Relaxed structures: Mg4AsBr3Cl2

In Mg4AsBr3Cl2, one Br atom in 9 was replaced by S, Se or Te. All runs used one cell of 30 atoms, in which the atoms and the lattice relaxed.

S substituting for Br in Mg4AsBr3Cl2 (P31m), 1 in 9, spin-polarized, relaxed in r2SCAN (VASP):
30
Lattice="7.4174 -0.0078 -5.4945 3.7636 -6.5187 5.5613 -3.7019 -6.4275 -5.4945" pbc="T T T"
Mg 3.777 -6.542 -10.773
As 3.671 -6.358 -8.121
S 6.377 -11.046 -5.801
Br -1.051 -6.451 -5.472
Br 6.112 -2.315 -5.472
Br 2.509 -8.771 -5.428
Br 6.342 -6.559 -5.428
Mg 3.666 -6.35 -5.431
Br 2.369 -4.103 -5.358
Mg 6.234 -10.798 -3.447
Mg 2.457 -4.256 -2.819
Cl 3.85 -10.743 -2.668
Cl 7.379 -8.706 -2.668
Cl 0.058 -8.562 -2.735
Mg 2.519 -8.643 -2.691
Mg 6.225 -6.503 -2.691
As 3.718 -6.44 -2.721
Cl -0.036 -4.308 -2.664
Cl 7.386 -4.331 -2.735
Cl 3.749 -2.123 -2.664
Mg -1.226 -6.458 -2.621
Mg 6.205 -2.167 -2.621
Mg 3.696 -6.401 -0.117
Br 2.472 -8.693 0.132
Br 6.293 -6.487 0.132
Br 2.405 -4.166 0.08
As 3.777 -6.542 2.779
Mg 2.48 -4.296 2.805
Mg 2.438 -8.72 2.901
Mg 6.333 -6.472 2.901

S substituting for Br in Mg4AsBr3Cl2 (P31m), 1 in 9, spin-polarized, relaxed in PBEsol (VASP):
30
Lattice="7.4122 -0.0128 -5.4331 3.7841 -6.5542 5.5246 -3.695 -6.4256 -5.4331" pbc="T T T"
Mg 3.808 -6.595 -10.685
As 3.68 -6.375 -8.03
S 6.423 -11.126 -5.758
Br 2.517 -8.788 -5.353
Br 6.352 -6.574 -5.353
Br -1.005 -6.46 -5.395
Br 6.097 -2.36 -5.395
Mg 3.682 -6.377 -5.349
Br 2.383 -4.128 -5.325
Mg 6.264 -10.85 -3.388
Mg 2.461 -4.263 -2.789
Cl 0.069 -8.569 -2.675
As 3.724 -6.451 -2.65
Cl 7.386 -4.344 -2.675
Cl 3.879 -10.764 -2.616
Mg 2.534 -8.664 -2.638
Cl 7.382 -8.741 -2.616
Mg -1.204 -6.452 -2.614
Mg 6.236 -6.527 -2.638
Cl -0.03 -4.29 -2.627
Mg 6.189 -2.183 -2.614
Cl 3.73 -2.119 -2.627
Mg 3.704 -6.416 -0.034
Br 2.403 -4.161 0.083
Br 2.486 -8.73 0.158
Br 6.317 -6.518 0.158
Mg 2.475 -4.286 2.74
As 3.779 -6.546 2.805
Mg 2.448 -8.741 2.886
Mg 6.346 -6.49 2.886

Se substituting for Br in Mg4AsBr3Cl2 (P31m), 1 in 9, spin-polarized, relaxed in r2SCAN (VASP):
30
Lattice="7.4335 0.0174 -5.4891 3.7726 -6.5344 5.588 -3.7318 -6.4289 -5.4891" pbc="T T T"
Mg 3.778 -6.543 -10.765
As 3.696 -6.401 -8.107
Se 6.318 -10.943 -5.741
Br -1.065 -6.461 -5.467
Br 6.128 -2.308 -5.467
Br 2.49 -8.786 -5.413
Br 6.364 -6.549 -5.413
Mg 3.692 -6.395 -5.415
Br 2.386 -4.133 -5.388
Mg 6.248 -10.822 -3.238
Cl 0.06 -8.55 -2.751
Mg 2.459 -4.26 -2.845
Cl 7.374 -4.327 -2.751
Mg 2.513 -8.643 -2.661
Mg 6.229 -6.498 -2.661
As 3.72 -6.443 -2.699
Cl -0.035 -4.291 -2.684
Cl 3.734 -2.115 -2.684
Cl 3.819 -10.754 -2.613
Cl 7.403 -8.684 -2.613
Mg -1.216 -6.452 -2.604
Mg 6.196 -2.173 -2.604
Mg 3.698 -6.405 -0.074
Br 2.399 -4.156 0.065
Br 2.463 -8.685 0.159
Br 6.29 -6.476 0.159
Mg 2.46 -4.261 2.723
As 3.755 -6.504 2.833
Mg 2.447 -8.701 2.934
Mg 6.312 -6.47 2.934

Se substituting for Br in Mg4AsBr3Cl2 (P31m), 1 in 9, spin-polarized, relaxed in PBEsol (VASP):
30
Lattice="7.4326 0.0137 -5.4212 3.7949 -6.573 5.5451 -3.7282 -6.43 -5.4212" pbc="T T T"
Mg 3.8 -6.582 -10.658
As 3.718 -6.44 -8.003
Se 6.352 -11.002 -5.643
Br -1.029 -6.486 -5.391
Br 2.409 -4.172 -5.369
Br 6.132 -2.352 -5.391
Br 2.491 -8.817 -5.333
Br 6.39 -6.566 -5.333
Mg 3.718 -6.439 -5.33
Mg 6.283 -10.882 -3.105
Mg 2.464 -4.267 -2.809
Cl 0.071 -8.565 -2.689
Cl -0.025 -4.275 -2.662
Cl 7.382 -4.344 -2.689
Cl 3.715 -2.116 -2.662
Cl 3.835 -10.781 -2.551
Mg 2.528 -8.668 -2.617
Cl 7.419 -8.712 -2.551
Mg -1.188 -6.451 -2.604
As 3.726 -6.454 -2.633
Mg 6.243 -6.523 -2.617
Mg 6.181 -2.197 -2.604
Mg 3.705 -6.418 0.002
Br 2.399 -4.156 0.064
Br 2.472 -8.715 0.18
Br 6.311 -6.498 0.18
Mg 2.453 -4.248 2.694
Mg 2.464 -8.72 2.904
As 3.753 -6.501 2.858
Mg 6.32 -6.494 2.904

Te substituting for Br in Mg4AsBr3Cl2 (P31m), 1 in 9, spin-polarized, relaxed in r2SCAN (VASP):
30
Lattice="7.5906 0.1488 -5.4663 3.6688 -6.3545 5.4697 -3.9242 -6.4993 -5.4663" pbc="T T T"
As 3.697 -6.404 -8.164
Mg 7.309 -12.659 -5.457
Te 5.831 -10.1 -5.455
Br 2.2 -8.635 -5.468
Br -1.307 -6.442 -5.463
Mg 3.71 -6.426 -5.462
Br 6.378 -6.222 -5.468
Br 6.233 -2.089 -5.463
Br 2.351 -4.072 -5.432
Cl -0.101 -8.583 -2.785
Cl -0.062 -4.344 -2.754
Cl 7.483 -4.204 -2.785
Cl 3.793 -2.119 -2.754
Cl 3.559 -10.727 -2.651
Mg 2.371 -8.569 -2.74
Cl 7.51 -8.445 -2.651
Mg -1.374 -6.469 -2.73
As 3.715 -6.435 -2.732
Mg 6.236 -6.338 -2.74
Mg 2.452 -4.247 -2.737
Mg 6.289 -2.044 -2.73
Mg 6.105 -10.574 -2.618
Br 2.203 -8.628 0.002
Mg 3.689 -6.39 -0.006
Br 6.37 -6.222 0.002
Br 2.344 -4.06 -0.04
Mg 2.427 -4.205 2.63
Mg 2.392 -8.545 2.738
As 3.689 -6.39 2.701
Mg 6.204 -6.344 2.738

Te substituting for Br in Mg4AsBr3Cl2 (P31m), 1 in 9, spin-polarized, relaxed in PBEsol (VASP):
30
Lattice="7.5485 0.0825 -5.4435 3.7184 -6.4404 5.4647 -3.8457 -6.496 -5.4435" pbc="T T T"
As 3.721 -6.445 -8.149
Br 2.406 -8.746 -5.459
Br 6.371 -6.457 -5.459
Te 6.016 -10.42 -5.442
Br -1.19 -6.553 -5.45
Mg 3.733 -6.466 -5.411
Br 2.402 -4.161 -5.42
Br 6.27 -2.245 -5.45
Cl -0.012 -8.604 -2.833
Cl -0.042 -4.34 -2.758
Cl 7.457 -4.292 -2.833
Cl 3.78 -2.134 -2.758
Mg 6.163 -10.675 -2.669
Mg 2.432 -8.628 -2.702
Mg -1.288 -6.497 -2.724
As 3.731 -6.462 -2.708
Mg 6.256 -6.421 -2.702
Mg 2.464 -4.268 -2.727
Mg 6.27 -2.132 -2.724
Cl 3.625 -10.761 -2.536
Cl 7.507 -8.52 -2.536
Mg 3.703 -6.413 -0.019
Br 2.378 -4.119 -0.02
Mg 0.026 -0.045 0.015
Br 2.24 -8.623 0.059
Br 6.348 -6.252 0.059
As 3.721 -6.445 2.728
Mg 2.445 -4.234 2.673
Mg 2.423 -8.625 2.752
Mg 6.258 -6.411 2.752
